Relaxed structures: amorphous SiO2/HfO2 with an oxide layer of 50% Mo and 50% Pa

Each slab has the added oxide between SiO2 below and HfO2 above. Learned potentials melted, quenched and relaxed it. DFT then relaxed only its middle, for up to 12 steps.

A slab (Hf24Mo4O118Pa4Si24), relaxed in r2SCAN:
174
Lattice="10.5 0 0 0 10.5 0 0 0 30" pbc="T T F"
O 5.078 5.465 5.117
O 4.267 8.167 5.064
O 4.216 2.88 5.192
O 3.462 0.288 5.306
O 9.48 2.924 5.504
O 1.594 2.156 5.586
O 6.843 3.628 5.556
Si 5.203 6.975 5.743
O 1.657 8.867 5.702
Si 5.261 3.991 5.817
O 6.788 7.422 5.845
Si 3.259 9.254 5.814
O 10.28 0.239 5.939
Si 3.172 1.799 5.863
O 8.656 5.58 6.026
Si 0.085 1.847 6.135
Si 8.335 3.964 6.13
O 9.494 8.159 6.075
Si 0.212 9.227 6.426
Si 8.275 7.118 6.507
O 4.516 6.729 7.182
O 4.916 3.97 7.429
O 3.715 9.208 7.384
O 3.427 1.845 7.474
O 0.013 2.103 7.736
O 8.313 3.641 7.711
O 0.502 9.185 8.044
O 8.092 7.309 8.127
Si 3.869 7.798 8.182
Si 4.4 2.756 8.402
Si 9.313 2.744 8.605
O 2.362 7.375 8.61
O 5.733 1.923 8.797
Si 1.025 8.107 9.128
O 8.384 1.557 9.187
O 10.386 6.988 9.335
O 4.74 7.83 9.537
Si 8.798 7.216 9.574
Si 6.897 1.564 9.835
O 3.743 3.294 9.765
O 9.817 3.666 9.85
O 3.411 10.452 9.929
O 6.656 0.044 10.318
O 8.373 5.87 10.396
O 8.5 8.564 10.413
O 1.185 8.871 10.548
O 1.096 1.21 10.56
O 6.836 2.735 10.954
Si 9.297 4.672 10.979
Mo 2.11 10.436 11.009
Si 4.861 7.613 11.127
Si 7.342 9.387 11.221
Si 3.687 3.18 11.36
O 4.783 6.058 11.586
O 6.244 8.266 11.602
O 2.328 3.908 11.786
O 0.045 5.278 11.837
O 3.639 1.661 11.905
O 3.631 8.357 11.956
O 4.962 3.767 12.211
O 8.488 4.031 12.264
Si 6.773 3.513 12.409
Si 1.445 4.947 12.605
O 7.804 10.118 12.573
O 2.248 6.309 12.744
O 2.267 10.463 12.936
Si 4.951 5.385 13.163
O 6.564 4.986 13.268
Si 3.214 7.495 13.284
Si 3.475 0.943 13.393
O 6.949 2.379 13.538
O 4.888 0.238 13.728
O 4.579 6.871 13.9
Hf 6.802 0.515 14.026
O 0.959 4.321 14.041
O 10.425 6.857 14.152
O 3.944 4.576 14.346
Pa 9.188 5.173 14.329
O 2.292 8.256 14.369
O 2.981 1.938 14.575
O 7.869 6.805 14.697
Si 0.921 7.782 15.066
O 7.529 9.492 15.207
O 9.68 1.332 15.276
Pa 2.605 3.71 15.713
O 7.792 4.188 15.656
O 0.045 8.997 15.718
O 6.37 1.234 16.032
Mo 7.649 7.96 16.093
O 10.107 4.632 16.288
O 1.22 6.928 16.418
O 6.11 7.698 16.692
O 4.282 10.099 16.75
Pa 10.36 0.645 16.85
O 1.521 2.202 17.182
O 4.153 2.469 17.236
O 8.758 6.787 17.224
Mo 5.174 0.934 17.278
Mo 8.621 4.096 17.284
O 2.597 4.722 17.475
O 8.718 9.299 17.454
O 8.8 2.415 17.599
Hf 0.036 7.917 17.664
O 1.11 9.742 17.983
O 7.161 4.758 18.197
O 6.337 0.568 18.717
Hf 2.709 2.574 18.884
O 9.507 4.786 19.047
O 3.886 0.701 19.149
O 1.39 7.473 19.168
O 9.474 0.544 19.255
O 3.871 7.792 19.314
O 6.73 7.84 19.326
O 4.085 4.216 19.403
Hf 7.899 6.157 19.472
O 9.36 7.773 19.486
Hf 2.576 9.469 19.49
Pa 7.874 9.663 19.474
Hf 2.63 5.758 19.554
O 1.525 3.955 19.765
O 1.573 1.194 19.855
O 6.253 2.465 20.716
O 6.292 5.835 20.699
Hf 5.082 0.863 20.836
Hf 10.362 4.34 20.814
Hf 5.193 7.743 20.776
O 1.117 9.386 20.879
Hf 0.041 0.701 20.955
Hf 5.214 4.102 20.997
Hf 0.136 7.667 21.047
O 6.215 9.625 20.972
O 1.118 5.956 21.076
O 3.733 9.52 21.246
O 3.759 2.449 21.302
O 9.675 2.513 21.303
O 3.798 6.03 21.26
O 9.022 5.97 21.273
O 9.11 9.544 21.331
O 2.003 0.744 22.894
O 7.253 0.741 22.895
O 2.003 4.242 22.896
O 7.251 4.243 22.896
O 2.003 7.743 22.894
O 7.253 7.739 22.894
O 4.531 0.743 23.095
O 9.783 0.74 23.094
O 4.531 4.245 23.095
O 9.781 4.237 23.095
O 4.532 7.743 23.093
O 9.782 7.74 23.092
Hf 3.421 2.494 23.379
Hf 8.67 2.488 23.38
Hf 3.42 5.995 23.38
Hf 8.671 5.989 23.379
Hf 3.42 9.492 23.379
Hf 8.671 9.491 23.379
Hf 0.759 0.738 24.482
Hf 6.006 0.741 24.482
Hf 0.757 4.237 24.482
Hf 6.005 4.243 24.483
Hf 0.756 7.739 24.481
Hf 6.008 7.741 24.481
O 2.054 2.49 24.852
O 4.86 2.495 24.907
O 7.301 2.49 24.851
O 10.113 2.488 24.907
O 2.054 5.993 24.853
O 4.863 5.995 24.906
O 7.305 5.994 24.854
O 10.114 5.989 24.904
O 2.054 9.49 24.852
O 4.862 9.491 24.906
O 7.303 9.494 24.851
O 10.113 9.489 24.906

A slab (Hf24Mo4O118Pa4Si24), relaxed in r2SCAN:
174
Lattice="10.5 0 0 0 10.5 0 0 0 30" pbc="T T F"
O 6.141 0.869 5.069
O 5.346 5.989 5.247
O 4.824 8.987 5.19
O 6.362 3.542 5.296
O 8.602 1.873 5.356
O 3.577 0.885 5.689
Si 7.016 2.098 5.696
Si 4.957 0.007 5.797
O 0.947 1.643 5.83
O 10.083 3.88 5.819
O 1.465 5.712 5.923
O 9.335 6.486 5.88
Si 5.143 7.518 5.857
Si 9.977 2.309 6.165
Si 5.979 4.816 6.226
O 6.708 7.78 6.337
Si 10.425 5.354 6.375
Si 2.174 0.802 6.51
O 1.809 9.721 6.482
O 3.753 7.246 6.72
Si 7.979 6.825 6.755
O 7.331 5.355 6.945
Si 2.366 6.455 7.074
O 6.782 2.084 7.309
O 5.356 10.391 7.395
O 5.014 4.557 7.506
O 1.222 7.476 7.62
O 9.706 1.882 7.711
Si 1.21 9.049 7.829
O 10.347 5.186 7.991
O 2.41 1.189 8.106
O 8.545 7.534 8.075
O 10.334 9.829 8.105
Si 6.513 0.741 8.166
O 2.702 5.34 8.201
O 7.905 10.429 8.184
Si 9.359 0.531 8.546
Si 4.13 4.897 8.822
O 2.14 9.318 9.129
Si 2.513 0.342 9.494
Si 10.065 5.404 9.541
O 6.206 1.278 9.64
O 4.771 6.114 9.685
Si 8.568 7.163 9.674
O 4.008 3.595 9.764
O 8.417 5.504 9.797
O 10.197 7.007 10.012
O 3.938 0.251 10.184
O 9.5 0.815 10.166
O 0.481 4.317 10.277
O 1.536 0.998 10.578
O 7.625 8.08 10.614
Si 5.269 0.808 10.855
Si 0.121 1.03 11.346
Si 4.428 6.302 11.262
Si 4.051 3.451 11.388
O 2.82 6.615 11.353
O 6.005 10.064 11.566
Si 0.97 3.814 11.737
O 4.906 2.117 11.769
O 5.336 7.491 11.838
Si 6.574 8.554 11.79
O 2.511 3.344 11.862
O 4.68 4.843 11.977
O 0.043 2.513 12.06
Si 1.71 6.585 12.533
O 0.093 10.407 12.518
O 0.851 5.195 12.621
O 0.764 7.87 12.633
O 7.24 8.638 13.247
Si 0.731 9.264 13.503
O 2.67 6.59 13.882
O 2.26 9.55 13.995
O 8.222 0.652 14.445
O 4.952 10.176 14.689
O 7.138 5.792 14.834
O 10.373 9.06 14.856
Hf 6.861 9.577 14.919
O 2.385 3.963 14.991
O 0.094 2.116 15.236
Mo 2.329 5.717 15.486
Pa 3.49 9.206 15.711
Mo 9.044 1.48 15.77
O 0.73 6.425 15.809
O 5.755 8.013 15.759
O 8.147 8.43 16.098
Mo 7.029 6.709 16.228
O 5.263 3.189 16.274
O 3.533 6.636 16.331
O 8.09 2.896 16.354
O 2.41 0.728 16.473
O 6.611 0.733 16.578
Hf 10.169 8.078 16.601
Pa 1.771 2.644 16.773
O 8.865 6.272 16.99
O 1.798 8.836 17.027
O 9.384 0.333 17.058
Mo 6.343 2.379 17.279
O 2.195 4.677 17.278
O 6.033 5.783 17.368
O 4.346 9.728 17.673
O 10.448 3.352 17.89
O 10.078 8.678 18.535
O 5.157 1.858 18.597
O 7.116 3.705 18.609
Hf 2.348 10.367 18.553
O 2.602 2.025 18.652
Pa 9.217 4.94 18.704
O 0.427 6.385 18.892
O 7.414 9.092 18.93
O 7.536 1.162 19.017
Hf 5.789 10.334 19.122
O 0.5 0.708 19.159
Pa 2.388 5.529 19.251
O 7.562 6.226 19.307
O 4.152 6.856 19.255
Hf 9.116 10.35 19.258
O 3.947 4.141 19.466
Hf 5.723 5.276 19.506
O 1.992 8.856 19.939
O 3.847 10.467 19.964
O 1.291 4.107 20.239
Hf 4.058 2.245 20.428
O 9.161 3.657 20.372
Hf 0.486 2.31 20.516
Hf 0.243 7.825 20.477
Hf 7.436 2.524 20.572
Hf 7.486 7.807 20.588
Hf 3.833 8.258 20.693
O 5.715 8.97 20.672
O 5.859 3.724 20.835
O 9.191 9.079 20.869
O 5.805 1.172 21.006
O 9.213 1.222 21.009
O 9.297 6.501 21.026
O 2.241 1.55 21.15
O 5.83 6.485 21.111
O 2.211 6.679 21.093
O 0.489 2.455 22.701
O 3.982 2.457 22.699
O 7.49 2.454 22.698
O 0.488 7.704 22.696
O 3.982 7.706 22.696
O 7.49 7.705 22.693
O 0.493 5.176 22.892
O 3.99 5.18 22.891
O 7.492 5.178 22.886
O 0.492 10.428 22.891
O 3.99 10.432 22.89
O 7.492 10.43 22.892
Hf 2.24 1.049 23.183
Hf 5.742 1.046 23.182
Hf 9.242 1.046 23.183
Hf 2.24 6.297 23.182
Hf 5.743 6.296 23.177
Hf 9.243 6.295 23.179
Hf 0.492 3.711 24.285
Hf 3.99 3.714 24.282
Hf 7.493 3.712 24.279
Hf 0.491 8.96 24.281
Hf 3.99 8.963 24.28
Hf 7.492 8.959 24.279
O 5.74 2.422 24.65
O 5.741 7.67 24.645
O 9.24 7.668 24.648
O 2.24 2.421 24.655
O 9.242 2.419 24.654
O 2.243 4.863 24.712
O 5.744 4.862 24.706
O 9.24 4.862 24.708
O 2.238 7.671 24.651
O 2.242 10.113 24.71
O 5.741 10.11 24.709
O 9.242 10.109 24.71

A slab (Hf24Mo4O118Pa4Si24), relaxed in r2SCAN:
174
Lattice="10.5 0 0 0 10.5 0 0 0 30" pbc="T T F"
O 1.266 4.502 5.077
O 0.423 7.21 5.186
O 9.204 5.132 5.254
O 2.024 1.841 5.403
O 6.231 4.824 5.442
O 7.524 7.031 5.511
O 1.295 9.807 5.47
Si 0.225 5.643 5.642
O 9.134 9.117 5.625
O 6.347 9.361 5.592
O 3.734 3.728 5.786
Si 7.704 5.474 5.849
Si 2.143 3.384 5.906
Si 0.193 8.676 5.91
O 3.873 10.435 5.994
Si 2.305 0.413 6.136
Si 7.675 8.526 6.072
Si 4.957 4.532 6.471
Si 5.14 9.681 6.667
O 4.251 5.845 7.109
O 0.579 5.734 7.236
O 1.551 3.405 7.448
O 7.866 5.01 7.397
O 4.654 8.32 7.407
O 0.396 8.59 7.502
O 2.048 0.667 7.72
O 5.615 3.677 7.687
O 7.579 8.41 7.698
O 5.914 10.472 7.869
O 7.849 2.363 8.137
Si 7.139 3.821 8.217
Si 4.088 7.032 8.196
Si 1.022 4.642 8.36
O 2.556 7.418 8.547
Si 7.001 9.549 8.692
Si 1.189 8.236 8.85
O 8.213 0.02 9.168
Si 2.336 0.415 9.303
O 10.184 4.689 9.32
O 2.185 4.85 9.496
O 4.832 6.561 9.523
O 3.93 0.31 9.628
Si 7.838 1.537 9.556
O 7.058 4.306 9.74
O 0.103 7.356 9.669
O 1.581 9.545 9.692
O 6.289 1.619 10.034
O 6.424 8.847 10.014
O 1.787 1.554 10.331
Si 10.076 5.991 10.343
Si 4.959 1.028 10.681
O 8.774 2.04 10.777
O 8.578 6.09 10.912
Si 2.058 5.009 11.133
Si 7.336 5.058 11.123
Si 4.687 6.518 11.134
O 4.134 2.225 11.372
O 0.662 5.718 11.519
O 3.349 5.807 11.627
Si 5.935 8.96 11.555
Si 2.535 2.137 11.659
O 6.022 5.802 11.665
O 4.634 8.016 11.719
O 5.435 10.468 11.811
O 2.03 3.619 11.932
O 7.668 3.955 12.236
Si 8.579 2.615 12.296
O 7.084 8.418 12.539
O 10.009 3.163 12.883
O 2.356 1.236 13
O 7.947 1.609 13.355
Si 7.474 8.305 14.104
O 8.995 7.738 14.271
O 4.995 0.84 14.396
Mo 10.214 4.127 14.491
O 0.582 5.652 14.473
Mo 3.255 0.942 14.636
O 7.202 9.761 14.753
O 0.033 10.452 14.769
Hf 6.955 1.308 15.067
O 6.585 7.431 15.175
O 8.728 4.782 15.271
O 6.223 3.147 15.405
O 2.734 9.933 15.415
O 0.482 3.109 15.582
O 3.063 2.218 15.701
O 2.815 7.11 15.704
Pa 9.819 6.975 16.075
O 8.78 1.213 16.367
Mo 10.138 10.486 16.402
Pa 6.626 4.703 16.714
O 0.828 8.735 16.682
Mo 2.681 8.376 16.771
O 8.769 9.006 16.762
O 6.514 0.449 16.88
Pa 6.548 8.828 16.943
O 4.441 8.954 16.97
O 0.929 0.866 17.236
O 4.951 5.861 17.188
O 0.567 6.077 17.255
O 8.012 6.374 17.306
O 7.812 3.323 17.648
O 2.661 7.626 18.489
Pa 7.917 1.438 18.752
O 6.386 7.72 18.896
O 5.889 2.41 19.004
O 9.871 2.38 19.021
O 9.685 10.378 18.956
O 2.76 2.319 19.104
O 6.31 5.109 19.137
O 9.704 7.61 19.081
O 2.757 10.291 19.107
O 6.114 10.311 19.136
O 2.727 5.192 19.182
Hf 4.502 6.238 19.17
O 9.702 5.1 19.27
Hf 0.894 6.288 19.334
Hf 1.019 1.152 19.362
Hf 8.067 6.378 19.479
Hf 4.393 1.139 19.559
O 4.413 7.819 20.501
O 7.916 2.581 20.616
Hf 2.707 3.727 20.628
Hf 9.736 3.667 20.645
Hf 2.729 8.963 20.611
Hf 6.271 8.997 20.638
Hf 9.674 9.062 20.551
Hf 6.17 3.71 20.653
O 1.089 7.819 20.68
O 0.996 2.566 20.89
O 7.96 7.813 20.906
O 4.433 2.538 21.025
O 4.522 5.095 20.992
O 7.97 10.322 21.023
O 0.924 10.354 21.017
O 0.975 5.082 21.066
O 7.929 5.064 21.114
O 4.458 10.32 21.128
O 2.715 3.946 22.737
O 6.219 3.938 22.74
O 9.715 3.941 22.737
O 2.71 9.192 22.737
O 6.216 9.189 22.742
O 9.707 9.192 22.74
O 2.715 1.216 22.938
O 6.216 1.213 22.945
O 9.713 1.217 22.941
O 2.713 6.468 22.923
O 6.212 6.462 22.93
O 9.71 6.466 22.927
Hf 0.962 0.102 23.226
Hf 4.463 0.102 23.233
Hf 7.964 0.099 23.234
Hf 4.461 5.349 23.221
Hf 7.962 5.347 23.221
Hf 0.962 5.351 23.215
Hf 2.716 2.688 24.323
Hf 6.217 2.684 24.327
Hf 9.717 2.687 24.325
Hf 2.712 7.932 24.316
Hf 6.213 7.93 24.321
Hf 9.711 7.931 24.319
O 0.964 3.977 24.688
O 4.463 3.975 24.692
O 7.967 3.975 24.695
O 0.963 6.781 24.742
O 4.46 6.78 24.746
O 7.962 6.778 24.747
O 0.958 9.221 24.691
O 4.458 9.22 24.695
O 7.961 9.219 24.7
O 0.966 1.536 24.754
O 4.465 1.536 24.759
O 7.967 1.534 24.762

A slab (Hf24Mo4O118Pa4Si24), relaxed in r2SCAN:
174
Lattice="10.5 0 0 0 10.5 0 0 0 30" pbc="T T F"
O 4.432 2.27 5.085
O 1.666 3.479 5.202
O 6.175 0.134 5.37
O 9.395 3.806 5.429
O 7.003 2.709 5.503
Si 5.783 1.675 5.812
Si 3.135 2.977 5.818
O 8.606 9.774 5.754
O 7.207 5.324 6.045
O 6.801 7.912 6.027
O 0.163 8.031 6.077
Si 0.353 3.848 6.153
Si 7.929 3.869 6.156
Si 7.053 9.508 6.197
O 0.58 0.2 6.311
O 3.737 4.37 6.383
O 2.503 6.864 6.53
Si 10.016 9.482 6.494
O 2.725 1.775 6.824
O 0.433 5.36 6.77
Si 6.63 6.561 6.932
Si 0.928 6.899 6.983
Si 3.577 5.791 7.129
O 5.041 6.431 7.221
Si 1.262 1.297 7.313
O 0.365 2.667 7.3
O 5.627 1.62 7.447
O 8.175 3.65 7.742
O 6.676 9.743 7.77
O 9.646 9.429 8.062
O 7.392 6.573 8.377
Si 6.426 0.661 8.504
O 0.65 7.372 8.538
O 2.892 5.455 8.56
O 1.536 0.612 8.742
O 7.923 1.244 8.767
Si 8.229 2.798 9.121
Si 10.26 8.514 9.256
Si 8.244 6.499 9.74
O 5.629 0.315 9.836
O 9.692 2.894 9.832
O 9.447 5.416 9.825
O 7.022 3.286 10.125
Si 2.751 5.339 10.147
O 8.989 7.903 10.05
Si 1.566 0.154 10.335
O 0.804 9.229 10.251
O 1.433 4.379 10.37
O 4.332 4.958 10.444
Si 10.304 4.235 10.543
O 3.151 0.269 10.638
O 7.075 6.12 10.757
Si 4.668 0.638 11.077
O 2.477 6.631 11.134
Si 5.601 5.691 11.192
O 4.988 2.179 11.467
Si 6.378 3.008 11.619
O 0.845 0.699 11.749
O 4.987 7.09 11.714
O 9.929 4.136 12.12
O 5.94 4.481 12.247
Si 3.491 7.063 12.335
O 5.029 10.228 12.363
O 7.507 2.396 12.555
O 3.212 8.459 13.063
Si 1.173 0.261 13.324
O 2.775 0.527 13.434
O 3.56 5.879 13.468
Si 3.927 9.881 13.492
Pa 9.107 3.193 13.814
O 0.876 9.318 14.008
O 6.45 6.35 14.083
O 0.348 1.335 14.312
Mo 5.121 5.369 14.417
O 5.422 3.594 14.656
O 0.719 3.995 14.652
O 8.48 8.521 14.825
O 4.45 9.792 14.991
O 8.64 5.115 15.219
O 8.483 2.333 15.29
O 1.555 6.323 15.659
Si 0.386 1.046 15.998
Pa 1.581 8.506 16.021
O 4.801 5.62 16.111
O 1.714 0.109 16.244
Mo 1.206 4.625 16.181
O 9.679 10.46 16.323
O 2.859 4.084 16.427
Mo 8.565 8.967 16.434
Hf 4.898 3.421 16.654
O 6.149 1.812 16.817
O 6.959 9.652 16.799
O 0.316 2.38 16.857
Mo 8.334 5.402 16.926
O 7.572 7.037 16.871
O 10.177 7.865 16.949
O 3.361 8.169 16.939
O 3.675 1.862 17.089
Pa 4.784 10.427 17.07
O 6.928 4.364 17.173
O 10.249 5.07 17.238
O 4.989 3.439 18.727
O 8.811 3.599 18.741
O 1.554 8.721 18.688
O 5.258 8.665 18.743
O 3.507 10.408 18.694
O 8.814 0.991 18.815
O 1.698 3.522 18.817
O 1.727 6.254 18.843
O 8.615 8.728 18.781
Pa 7.086 2.29 18.867
O 8.647 6.171 18.874
O 5.68 0.727 18.975
O 1.473 1.038 18.99
O 5.167 6.227 18.951
Hf 3.418 7.517 19.043
Hf 3.208 2.149 19.126
Hf 10.428 7.557 19.146
Hf 10.468 2.343 19.151
Hf 6.901 7.53 19.244
Hf 1.693 10.075 20.328
Hf 5.088 4.842 20.402
Hf 1.721 4.889 20.383
Hf 5.034 9.994 20.445
Hf 8.673 10.185 20.416
O 6.913 3.815 20.465
Hf 8.721 4.867 20.457
O 3.408 3.676 20.628
O 3.366 8.799 20.64
O 6.893 9.013 20.646
O 10.422 8.987 20.588
O 10.45 3.751 20.66
O 3.42 6.217 20.814
O 10.418 6.287 20.799
O 3.484 0.988 20.873
O 10.373 1.039 20.864
O 7.17 1.132 20.868
O 6.995 6.309 20.864
O 1.701 5.126 22.517
O 5.2 5.129 22.515
O 8.71 5.128 22.517
O 1.702 10.377 22.516
O 5.203 10.38 22.516
O 8.71 10.376 22.517
O 1.702 2.405 22.712
O 5.198 2.408 22.709
O 8.699 2.405 22.714
O 1.698 7.655 22.716
O 5.198 7.656 22.713
O 8.695 7.654 22.715
Hf 3.449 1.293 23
Hf 6.948 1.295 23.001
Hf 10.45 1.292 23
Hf 3.447 6.544 23.002
Hf 6.946 6.543 23.003
Hf 10.447 6.542 23.003
Hf 1.701 3.878 24.101
Hf 5.199 3.879 24.1
Hf 8.702 3.878 24.101
Hf 1.699 9.129 24.102
Hf 5.199 9.129 24.101
Hf 8.699 9.128 24.102
O 3.451 2.733 24.526
O 6.947 2.733 24.525
O 10.451 2.732 24.524
O 3.449 5.174 24.474
O 6.95 5.173 24.472
O 10.451 5.173 24.476
O 3.449 7.984 24.527
O 6.945 7.982 24.529
O 10.446 7.982 24.526
O 3.448 10.424 24.473
O 6.951 10.423 24.471
O 10.451 10.422 24.474

A slab (Hf24Mo4O118Pa4Si24), relaxed in r2SCAN:
174
Lattice="10.5 0 0 0 10.5 0 0 0 30" pbc="T T F"
O 7.487 4.775 5.011
O 4.785 4.361 5.12
O 6.222 2.207 5.283
O 9.976 4.324 5.444
O 2.153 3.563 5.48
O 9.567 6.902 5.476
Si 6.265 3.812 5.569
O 1.538 8.068 5.696
O 0.274 1.742 5.77
Si 8.825 5.439 5.774
O 6.051 10.086 5.843
O 8.296 1.01 5.936
O 9.984 9.557 5.865
Si 0.625 3.317 6.014
Si 3.409 4.463 6.003
O 2.889 5.972 6.025
O 4.306 8.141 6.1
Si 10.488 8.053 6.214
Si 6.728 1.001 6.267
Si 9.77 0.587 6.357
Si 2.859 7.511 6.464
Si 5.507 8.925 6.846
O 6.395 3.799 7.189
O 8.242 5.737 7.26
O 6.797 7.999 7.284
O 3.838 4.085 7.537
O 0.604 3.731 7.568
O 6.477 1.127 7.895
O 0.049 7.833 7.866
O 9.853 0.628 7.964
O 2.609 7.785 8.048
Si 7.15 6.618 8.077
Si 5.287 4.387 8.199
O 4.895 9.647 8.164
O 5.663 5.964 8.265
Si 1.272 8.215 8.872
Si 5.71 0.252 9.059
Si 0.834 3.561 9.135
O 1.296 9.825 9.132
Si 0.39 0.659 9.195
O 1.29 1.997 9.227
O 5.41 3.473 9.495
O 7.711 6.851 9.56
O 2.044 4.483 9.737
O 9.889 3.922 9.835
O 4.489 0.875 9.927
O 6.852 10.289 10.155
O 1.1 7.448 10.297
O 9.998 0.83 10.52
Si 5.728 3.688 11.059
O 7.301 4.027 11.107
Si 8.941 4.197 11.139
Si 2.899 4.258 11.114
Si 8.015 7.012 11.139
Si 4.05 1.512 11.34
O 2.919 2.654 11.254
O 8.559 8.568 11.308
O 4.483 4.741 11.401
O 9.055 5.779 11.513
Si 7.587 9.87 11.557
O 5.397 2.303 11.866
Si 1.28 7.829 11.877
O 1.106 9.432 11.918
Si 9.738 1.405 11.998
O 9.446 3.002 12.142
O 6.762 6.955 12.138
O 3.306 0.433 12.288
O 2.086 4.979 12.277
O 8.408 0.541 12.355
O 2.807 7.58 12.407
O 6.431 9.469 12.659
Si 1.843 0.016 12.85
O 0.572 1.125 12.946
O 0.408 7.081 13.042
Mo 6.312 7.987 13.81
Pa 2.774 6.118 13.927
O 4.908 6.936 13.912
O 1.99 10.091 14.393
O 2.024 3.941 14.539
O 7.734 7.193 14.579
O 9.791 9.095 14.819
O 7.479 2.583 14.978
Pa 9.884 7.064 15.132
O 9.81 4.604 15.24
Hf 0.363 0.203 15.337
O 10.075 2.144 15.301
O 5.863 8.984 15.251
O 1.417 6.77 15.423
O 3.932 5.451 15.718
Mo 1.044 3.274 15.797
Mo 8.44 3.519 15.989
O 1.862 1.794 16.185
O 7.385 4.914 16.356
O 5.185 3.452 17.076
Pa 5.338 5.696 17.108
O 0.344 10.04 17.108
O 1.119 4.32 17.258
O 9.621 6.754 17.321
O 6.272 0.837 17.494
O 7.186 8.08 17.55
Hf 5.728 9.299 17.45
O 8.895 2.705 17.576
O 4.386 7.722 17.602
O 1.493 7.455 18.175
Mo 5.258 2.128 18.27
O 3.714 1.468 18.425
Hf 0.479 5.678 18.642
O 4.198 5.39 18.875
O 6.655 5.757 18.907
Hf 0.615 9.265 18.886
Hf 8.225 7.122 18.996
Hf 9.882 1.787 19.193
Hf 3.183 7.33 19.3
O 5.375 9.622 19.344
O 1.114 0.738 19.407
O 9.24 10.339 19.468
O 9.185 5.397 19.573
O 5.714 3.012 19.79
O 0.406 3.526 19.824
O 9.928 7.939 19.918
O 1.971 5.772 19.978
O 2.379 9.078 19.953
O 8.73 2.316 20.644
O 7.442 7.985 20.648
Pa 5.519 5.144 20.691
O 4.719 7.263 20.773
Hf 2.164 0.333 21.148
O 2.579 2.233 21.084
Hf 1.976 4.047 21.25
Hf 9.14 4.125 21.224
Hf 5.617 9.118 21.236
Hf 8.964 9.353 21.252
O 7.384 5.047 21.715
O 3.782 4.878 21.762
O 0.285 10.281 21.785
O 4.002 10.258 21.788
O 7.265 10.258 21.783
O 0.302 4.968 21.904
O 2.079 3.763 23.442
O 5.581 3.76 23.44
O 9.076 3.761 23.439
O 2.083 9.012 23.446
O 5.577 9.011 23.44
O 9.078 9.01 23.443
O 2.079 1.04 23.638
O 5.577 1.039 23.639
O 9.078 1.037 23.637
O 2.079 6.291 23.637
O 5.579 6.288 23.634
O 9.079 6.289 23.637
Hf 0.328 5.178 23.924
Hf 3.829 5.176 23.923
Hf 7.328 5.176 23.923
Hf 0.328 10.427 23.927
Hf 3.828 10.425 23.928
Hf 7.326 10.426 23.925
Hf 2.078 2.513 25.027
Hf 5.578 2.513 25.027
Hf 9.077 2.514 25.024
Hf 2.08 7.762 25.029
Hf 5.579 7.763 25.025
Hf 9.079 7.763 25.028
O 7.328 1.368 25.449
O 0.325 3.81 25.398
O 3.829 3.808 25.398
O 7.328 3.81 25.401
O 3.83 6.615 25.449
O 7.329 6.617 25.449
O 0.327 9.058 25.402
O 3.832 9.058 25.404
O 7.326 9.059 25.399
O 0.328 1.368 25.451
O 3.826 1.367 25.453
O 0.33 6.617 25.451
